Relaxed structures: P42/nmc Zn3P2(100) on Fd-3m Si(100)

1 cell of Zn3P2(100) on 6 of Si(100), with [010] along [011]; the film is strained by +1.9% and −4.0% in the plane and +0.2% along its normal. The learned potential PET-MAD placed the film on the substrate, for up to three pairs of terminations. DFT then relaxed up to 6 Å on each side of the interface, with the rest of the substrate held and the rest of the film rigid, and the same atoms of each slab alone.

The strained slab of P42/nmc Zn3P2(100) alone (48 P and 72 Zn atoms), relaxed in r2SCAN+rVV10:
120
Lattice="7.6806 0 0 0 11.5209 0 0 0 38.4" pbc="T T F"
P 1.803 9.851 7.04
P 5.858 9.85 7.041
Zn 7.671 8.402 7.259
Zn 3.83 10.807 7.479
Zn 7.671 11.094 7.774
P 3.83 1.11 8.974
P 3.829 6.863 8.974
P 7.67 6.897 9.005
Zn 2.32 8.814 9.059
Zn 5.341 8.812 9.059
P 7.669 1.318 9.244
Zn 1.847 5.73 9.475
Zn 5.811 5.732 9.475
Zn 2.002 2.221 9.591
Zn 5.657 2.224 9.591
Zn 3.831 11.114 10.764
Zn 7.668 11.153 10.887
Zn 3.828 5.932 11.145
Zn 7.672 8.107 11.074
P 1.917 4.099 11.15
P 5.747 4.103 11.152
P 1.902 9.789 11.22
P 5.755 9.785 11.221
Zn 7.671 2.773 11.483
Zn 3.833 2.875 11.677
P 3.829 1.133 13.191
P 7.666 1.19 13.192
Zn 1.655 5.341 13.194
Zn 5.992 5.354 13.196
P 3.823 6.882 13.198
P 7.671 6.991 13.191
Zn 2.154 8.52 13.193
Zn 5.5 8.517 13.195
Zn 1.889 11.43 13.193
Zn 5.766 11.425 13.195
Zn 3.833 2.732 14.911
Zn 7.665 2.771 14.912
P 1.911 4.088 15.212
P 5.748 4.098 15.214
Zn 3.82 5.731 15.215
Zn 7.674 8.199 15.176
P 1.902 9.843 15.18
P 5.754 9.84 15.183
Zn 3.83 11.151 15.49
Zn 7.668 11.203 15.481
P 3.831 1.225 17.196
P 7.668 1.28 17.201
Zn 1.926 2.503 17.204
Zn 5.732 2.51 17.206
Zn 1.666 5.414 17.196
Zn 5.989 5.428 17.196
P 3.827 6.944 17.2
P 7.675 7.054 17.197
Zn 2.158 8.589 17.199
Zn 5.502 8.585 17.2
Zn 3.828 11.162 18.913
Zn 7.665 11.202 18.922
P 1.91 4.091 19.182
P 5.745 4.104 19.183
Zn 3.818 5.737 19.187
Zn 7.673 8.202 19.217
P 1.904 9.842 19.215
P 5.749 9.84 19.218
Zn 3.832 2.739 19.49
Zn 7.663 2.786 19.497
P 3.829 1.133 21.2
P 7.666 1.19 21.201
Zn 1.655 5.341 21.204
Zn 5.992 5.354 21.205
P 3.823 6.882 21.207
P 7.671 6.991 21.201
Zn 2.154 8.52 21.203
Zn 5.5 8.517 21.204
Zn 1.889 11.43 21.203
Zn 5.766 11.425 21.204
Zn 3.833 2.732 22.921
Zn 7.665 2.771 22.921
P 1.911 4.088 23.221
P 5.748 4.098 23.224
Zn 3.82 5.731 23.224
Zn 7.674 8.199 23.185
P 1.902 9.843 23.189
P 5.754 9.84 23.192
Zn 3.83 11.151 23.499
Zn 7.668 11.203 23.491
P 3.831 1.225 25.206
P 7.668 1.28 25.211
Zn 1.926 2.503 25.213
Zn 5.732 2.51 25.215
Zn 1.666 5.414 25.205
Zn 5.989 5.428 25.206
P 3.827 6.944 25.209
P 7.675 7.054 25.206
Zn 2.158 8.589 25.208
Zn 5.502 8.585 25.21
Zn 7.671 11.061 26.718
Zn 3.836 11.15 26.901
P 1.926 4.138 27.164
P 5.732 4.143 27.162
Zn 0.001 8.011 27.246
Zn 3.826 5.83 27.334
P 1.899 9.846 27.266
P 5.766 9.839 27.267
Zn 3.83 2.752 27.481
Zn 7.668 2.846 27.631
Zn 1.803 0.209 28.788
Zn 5.855 0.202 28.789
Zn 1.979 8.204 28.929
Zn 5.684 8.192 28.927
P 3.831 1.08 29.144
Zn 1.526 5.154 29.293
Zn 6.139 5.152 29.293
P 7.667 1.332 29.422
P 3.828 7.026 29.419
P 7.675 7.072 29.42
Zn 3.836 2.833 30.59
Zn 7.667 3.16 30.931
Zn 3.826 5.535 31.184
P 2.026 4.083 31.293
P 5.636 4.093 31.298
